Relaxed surfaces of VGaP4O14 (P21)

Miller indices refer to the conventional cell with roughly a = 4.9 Å, b = 12.4 Å, c = 9.2 Å, beta = 120.8°. A slab's termination, or an adsorbate's site, needn't be the most stable one. Unless it was free, the lattice is the bulk crystal's, which may come from another functional.

A (001) slab (4 Ga, 56 O, 16 P and 4 V atoms), relaxed in r2SCAN+rVV10:
80
Lattice="4.8544 0 0 0 12.3228 0 0 0 31.8339" pbc="T T F"
O 3.742 11.648 7.955
O 1.337 12.059 8.248
O 1.047 9.337 8.549
O 1.927 3.83 8.81
Ga 2.426 10.592 8.782
P 4.839 12.098 8.889
O 3.485 9.039 9.204
O 4.644 1.122 9.59
P 0.017 9.405 9.652
O 4.785 10.967 10.061
P 2.211 3.796 10.231
O 3.641 3.362 10.676
O 2.31 11.072 10.673
O 2.083 5.266 10.898
O 0.484 8.644 10.9
O 1.242 2.899 11.08
V 4.589 1.938 11.297
O 3.041 0.991 11.516
P 2.117 12.133 11.71
O 0.725 0.369 11.929
O 3.922 6.679 11.868
P 2.64 5.91 12.23
O 1.578 6.956 12.617
V 0.108 8.056 12.638
O 3.518 9.206 12.594
O 4.403 2.374 13.047
O 2.568 11.491 13.094
O 2.88 4.856 13.252
O 1.164 9.456 13.351
P 2.588 9.975 13.556
O 4.536 7.539 14.323
P 0.048 2.455 14.505
O 1.519 2.76 14.499
O 0.851 5.466 14.936
O 3.14 9.969 14.928
O 4.675 0.982 15.091
Ga 2.417 4.354 15.108
O 4.031 3.352 15.316
P 4.691 6.431 15.437
O 3.333 5.914 15.794
O 1.734 12.075 16.039
P 0.376 0.269 16.397
O 1.036 9.514 16.518
O 0.392 7.143 16.743
Ga 2.65 10.515 16.726
O 1.927 3.808 16.905
O 4.216 11.628 16.898
P 0.164 8.616 17.329
O 3.548 8.922 17.335
O 0.531 1.377 17.511
P 2.479 3.813 18.278
O 3.903 3.294 18.483
O 2.187 11.017 18.582
O 2.499 5.33 18.74
O 0.664 8.536 18.786
O 3.489 0.795 19.216
V 0.105 1.895 19.196
O 1.549 3.045 19.24
P 2.427 12.072 19.604
O 4.342 6.531 19.905
O 1.145 0.518 19.966
P 2.95 5.971 20.124
O 2.026 7.152 20.318
V 0.478 8.1 20.537
O 3.825 9.06 20.754
O 4.584 2.482 20.934
O 2.984 11.427 20.936
O 2.757 4.91 21.161
O 1.426 9.523 21.158
P 2.856 9.957 21.603
O 0.282 4.806 21.773
P 0.195 3.243 22.182
O 0.423 7.283 22.244
O 1.582 2.878 22.63
P 0.228 5.936 22.944
O 3.14 9.991 23.024
Ga 2.641 4.431 23.051
O 4.02 3.176 23.285
O 3.73 5.898 23.586
O 1.325 5.487 23.879

A (001) slab (6 Ga, 84 O, 24 P and 6 V atoms), relaxed in r2SCAN+rVV10 with the first 50 atoms held:
120
Lattice="4.8544 0 0 0 12.3228 0 0 0 39.6368" pbc="T T F"
O 4.656 0.843 15.083
Ga 2.333 4.285 15.122
O 3.878 3.18 15.362
P 4.66 6.362 15.429
O 3.285 5.879 15.774
O 1.782 12.04 16.059
P 0.407 0.2 16.405
O 1.189 9.341 16.472
Ga 2.734 10.447 16.712
O 0.411 7.004 16.751
O 1.797 3.851 16.937
O 4.309 11.513 16.941
P 0.298 8.494 17.319
O 3.705 8.881 17.379
O 0.478 1.374 17.45
P 2.333 3.827 18.316
O 3.766 3.31 18.496
O 2.133 10.915 18.526
O 2.354 5.338 18.823
O 0.881 8.342 18.758
O 3.318 0.791 18.971
V 4.806 1.88 19.132
O 1.391 3.047 19.255
P 2.314 12.065 19.455
O 1.014 0.438 19.842
O 4.266 6.6 19.795
P 2.965 5.903 20.182
O 3.888 9.208 20.382
V 0.474 8.041 20.504
O 1.962 6.952 20.666
O 2.926 11.499 20.814
O 4.398 2.181 20.879
O 3.147 4.754 21.111
O 1.514 9.472 21.14
P 2.947 9.989 21.321
O 4.802 7.535 22.186
P 0.128 2.333 22.318
O 1.575 2.72 22.257
O 0.971 5.352 22.696
O 3.482 10.012 22.7
O 0.015 0.843 22.886
Ga 2.546 4.285 22.925
O 4.091 3.18 23.165
P 0.018 6.362 23.232
O 3.498 5.879 23.577
O 1.995 12.04 23.862
P 0.62 0.2 24.208
O 1.402 9.341 24.275
Ga 2.946 10.447 24.515
O 0.623 7.004 24.554
O 3.729 11.607 7.981
O 1.33 11.975 8.251
O 1.044 9.272 8.566
Ga 2.427 10.524 8.8
O 1.876 3.745 8.858
P 4.841 12.037 8.906
O 3.484 8.969 9.218
O 4.689 1.068 9.607
P 0.014 9.339 9.668
O 4.767 10.903 10.075
P 2.187 3.728 10.274
O 3.623 3.289 10.694
O 2.278 10.975 10.694
O 2.093 5.212 10.919
O 0.486 8.575 10.914
O 1.22 2.855 11.155
V 4.572 1.869 11.319
O 3.018 0.908 11.45
P 2.101 12.06 11.71
O 3.94 6.601 11.917
O 0.714 0.302 11.957
P 2.648 5.841 12.259
O 1.595 6.9 12.644
O 3.547 9.156 12.596
V 0.131 8.001 12.659
O 4.315 2.262 13.069
O 2.586 11.442 13.095
O 2.857 4.772 13.275
O 1.2 9.397 13.373
P 2.623 9.928 13.56
O 4.55 7.507 14.352
P 4.801 2.343 14.536
O 1.403 2.704 14.535
O 0.767 5.363 14.887
O 3.213 9.94 14.919
O 2.067 3.778 24.718
O 4.513 11.525 24.75
P 0.479 8.505 25.101
O 3.877 8.866 25.102
O 0.73 1.346 25.285
P 2.657 3.766 26.077
O 4.079 3.236 26.264
O 2.423 10.934 26.362
O 2.694 5.281 26.542
O 0.965 8.423 26.567
O 3.685 0.738 26.993
V 0.294 1.839 26.978
O 1.733 2.994 27.041
P 2.631 12.002 27.378
O 1.34 0.44 27.719
O 4.565 6.463 27.68
P 3.178 5.899 27.926
O 2.261 7.069 28.187
V 0.708 8.03 28.318
O 4.059 9.016 28.482
O 4.794 2.414 28.723
O 3.187 11.373 28.718
O 3.001 4.813 28.943
O 1.657 9.451 28.942
P 3.093 9.89 29.363
O 0.512 4.742 29.562
P 0.411 3.178 29.969
O 0.59 7.229 30.03
O 1.796 2.808 30.419
P 0.439 5.876 30.731
Ga 2.852 4.363 30.837
O 3.404 9.907 30.779
O 4.235 3.111 31.071
O 3.95 5.814 31.386
O 1.551 5.446 31.656
